Relaxed structures: Im-3m K(110) on P63/mmc Ti3Al(20-21)

6 cells of K(110) on 2 of Ti3Al(20-21), with [001] along [11-2-6]; the film is strained by +3.0% and −2.0% in the plane and −1.2% along its normal. The learned potential PET-MAD placed the film on the substrate, for up to three pairs of terminations. DFT then relaxed up to 6 Å on each side of the interface, with the rest of the substrate held and the rest of the film rigid, and the same atoms of each slab alone.

The interface (Al24K24Ti72), relaxed in r2SCAN+rVV10:
120
Lattice="-2.8702 10.4991 0 -11.4809 0 0 0 0 38.4" pbc="T T F"
Al -8.612 1.094 6.582
Al -2.872 1.094 6.582
Ti -11.483 1.16 6.608
Ti -5.742 1.16 6.608
Ti -12.91 6.392 6.593
Ti -10.061 6.392 6.594
Ti -7.169 6.392 6.593
Ti -4.321 6.392 6.594
Al -11.486 4.008 6.896
Ti -8.615 3.964 6.877
Al -5.745 4.008 6.896
Ti -2.874 3.964 6.877
Ti -12.945 9.243 6.955
Ti -10.025 9.244 6.957
Ti -7.204 9.243 6.955
Ti -4.284 9.244 6.957
Ti -10.078 2.34 8.655
Ti -7.143 2.34 8.658
Ti -4.337 2.34 8.655
Ti -1.402 2.34 8.658
Al -11.482 7.588 8.7
Ti -8.609 7.585 8.711
Al -5.741 7.588 8.7
Ti -2.869 7.585 8.711
Ti -10.067 5.169 9.082
Ti -7.158 5.169 9.078
Ti -4.327 5.169 9.082
Ti -1.417 5.169 9.078
Ti -11.48 10.381 9.061
Al -8.611 10.42 9.076
Ti -5.74 10.381 9.061
Al -2.871 10.42 9.076
Al -11.482 3.521 10.894
Ti -8.61 3.537 10.927
Al -5.741 3.521 10.894
Ti -2.87 3.537 10.927
Ti -12.939 8.764 10.866
Ti -10.022 8.764 10.866
Ti -7.198 8.764 10.866
Ti -4.282 8.764 10.866
Ti -11.481 6.326 11.222
Ti -5.741 6.326 11.222
Ti -10.076 1.101 11.268
Ti -7.146 1.101 11.268
Ti -4.335 1.101 11.268
Ti -1.405 1.101 11.268
Al -8.611 6.342 11.253
Al -2.87 6.342 11.253
Ti -10.024 4.687 13.071
Ti -7.196 4.688 13.062
Ti -4.283 4.683 13.06
Ti -1.456 4.688 13.068
Al -8.613 9.947 13.059
Al -2.87 9.946 13.057
Ti -11.485 9.967 13.102
Ti -5.739 9.962 13.089
Ti -5.74 2.246 13.422
Ti -11.478 2.25 13.406
Al -8.615 2.274 13.44
Al -2.865 2.269 13.431
Ti -4.282 7.52 13.446
Ti -12.939 7.527 13.458
Ti -10.028 7.527 13.46
Ti -7.203 7.528 13.463
Ti -7.233 0.623 15.248
Ti -1.453 0.615 15.235
Ti -10.032 0.626 15.263
Ti -4.246 0.609 15.254
Ti -11.487 5.924 15.349
Al -8.617 5.899 15.258
Ti -5.729 5.906 15.331
Al -2.869 5.901 15.258
Ti -7.228 3.49 15.629
Ti -4.245 3.471 15.618
Ti -1.47 3.479 15.638
Ti -8.626 8.719 15.579
Al -5.736 8.696 15.636
Ti -2.878 8.693 15.567
Ti -10.011 3.485 15.659
Al -11.488 8.711 15.672
Ti -5.724 1.846 17.294
Ti -11.481 1.863 17.44
Ti -12.975 7.044 17.433
Ti -9.981 7.043 17.422
Ti -7.211 7.031 17.355
Ti -4.267 7.02 17.441
Al -8.595 1.802 17.453
Al -2.866 1.775 17.466
Ti -4.262 9.861 17.642
Ti -8.594 4.625 17.708
Ti -2.872 4.585 17.654
Ti -9.995 9.895 17.72
Ti -12.93 9.913 17.753
Ti -7.161 9.868 17.753
Al -11.495 4.729 17.874
Al -5.73 4.691 17.877
K -5.697 1.715 20.639
K -9.978 2.971 20.674
K -7.14 6.912 20.71
K -11.332 8.159 20.778
K -2.956 5.406 20.864
K -4.343 10.416 20.905
K -7.98 9.418 24.534
K -9.389 0.582 24.565
K -2.24 2.436 24.619
K -6.539 4.137 24.554
K -10.807 5.812 24.616
K -3.67 7.665 24.692
K -5.821 1.506 28.312
K -10.126 3.256 28.312
K -2.95 5.006 28.312
K -7.256 6.756 28.312
K -11.561 8.506 28.312
K -4.385 10.256 28.312
K -9.407 0.63 32.012
K -2.231 2.38 32.012
K -6.537 4.13 32.012
K -10.842 5.88 32.012
K -3.667 7.63 32.012
K -7.972 9.38 32.012

The strained slab of Im-3m K(110) alone (K24), relaxed in r2SCAN+rVV10:
24
Lattice="-2.8702 10.4991 0 -11.4809 0 0 0 0 25.6" pbc="T T F"
K -5.543 1.566 7.269
K -9.845 3.312 7.27
K -2.66 5.071 7.266
K -6.976 6.825 7.283
K -11.28 8.572 7.271
K -4.087 10.325 7.272
K -7.967 9.374 10.947
K -9.417 0.621 10.953
K -2.239 2.375 10.952
K -6.555 4.114 10.956
K -10.867 5.879 10.954
K -3.68 7.62 10.957
K -5.825 1.499 14.633
K -10.131 3.248 14.633
K -2.955 4.998 14.633
K -7.261 6.748 14.633
K -11.566 8.498 14.633
K -4.39 10.248 14.633
K -9.412 0.622 18.334
K -2.236 2.372 18.334
K -6.542 4.122 18.334
K -10.847 5.872 18.334
K -3.671 7.622 18.334
K -7.977 9.372 18.334
